Relaxed crystal structures

Fe2PdPt (P4/mmm), relaxed in r2SCAN:
{"group": "P4/mmm", "cell": {"a": 2.722, "c": 7.452}, "sites": [["Pt", "1a", 0, 0, 0], ["Pd", "1b", 0, 0, 0.5], ["Fe", "2h", 0.5, 0.5, 0.2497]]}

Fe3Pd4Au (P4/mmm), relaxed in r2SCAN:
{"group": "P4/mmm", "cell": {"a": 3.886, "c": 7.614}, "sites": [["Fe", "1a", 0, 0, 0], ["Fe", "1c", 0.5, 0.5, 0], ["Pd", "4i", 0, 0.5, 0.2378], ["Fe", "1b", 0, 0, 0.5], ["Au", "1d", 0.5, 0.5, 0.5]]}

Fe3Rh4In (Im-3m), relaxed in r2SCAN:
{"group": "Im-3m", "cell": {"a": 6.102}, "sites": [["In", "2a", 0, 0, 0], ["Fe", "6b", 0, 0.5, 0.5], ["Rh", "8c", 0.25, 0.25, 0.25]]}

Fe3Rh4Cd (Im-3m), relaxed in r2SCAN:
{"group": "Im-3m", "cell": {"a": 6.101}, "sites": [["Cd", "2a", 0, 0, 0], ["Fe", "6b", 0, 0.5, 0.5], ["Rh", "8c", 0.25, 0.25, 0.25]]}

Fe3Rh4In (P4/mmm), relaxed in r2SCAN:
{"group": "P4/mmm", "cell": {"a": 3.01, "c": 12.552}, "sites": [["In", "1a", 0, 0, 0], ["Rh", "2h", 0.5, 0.5, 0.1479], ["Fe", "2g", 0, 0, 0.2608], ["Rh", "2h", 0.5, 0.5, 0.3816], ["Fe", "1b", 0, 0, 0.5]]}

Fe3Rh4Sn (Im-3m), relaxed in r2SCAN:
{"group": "Im-3m", "cell": {"a": 6.092}, "sites": [["Sn", "2a", 0, 0, 0], ["Fe", "6b", 0, 0.5, 0.5], ["Rh", "8c", 0.25, 0.25, 0.25]]}

ScFe3Rh4 (Im-3m), relaxed in r2SCAN:
{"group": "Im-3m", "cell": {"a": 6.083}, "sites": [["Sc", "2a", 0, 0, 0], ["Fe", "6b", 0, 0.5, 0.5], ["Rh", "8c", 0.25, 0.25, 0.25]]}

Fe3Rh4In (P4/mmm), relaxed in r2SCAN:
{"group": "P4/mmm", "cell": {"a": 6.129, "c": 3.024}, "sites": [["In", "1a", 0, 0, 0], ["Fe", "2f", 0, 0.5, 0], ["Fe", "1c", 0.5, 0.5, 0], ["Rh", "4k", 0.2627, 0.2627, 0.5]]}

Fe3Rh4In (P4/mmm), relaxed in r2SCAN:
{"group": "P4/mmm", "cell": {"a": 4.309, "c": 6.121}, "sites": [["Fe", "1a", 0, 0, 0], ["Fe", "1c", 0.5, 0.5, 0], ["Rh", "4i", 0, 0.5, 0.2355], ["Fe", "1b", 0, 0, 0.5], ["In", "1d", 0.5, 0.5, 0.5]]}

Fe3Rh4In (I4/mmm), relaxed in r2SCAN:
{"group": "I4/mmm", "cell": {"a": 4.255, "c": 12.567}, "sites": [["In", "2a", 0, 0, 0], ["Fe", "2b", 0, 0, 0.5], ["Fe", "4e", 0, 0, 0.2504], ["Rh", "8g", 0, 0.5, 0.1334]]}
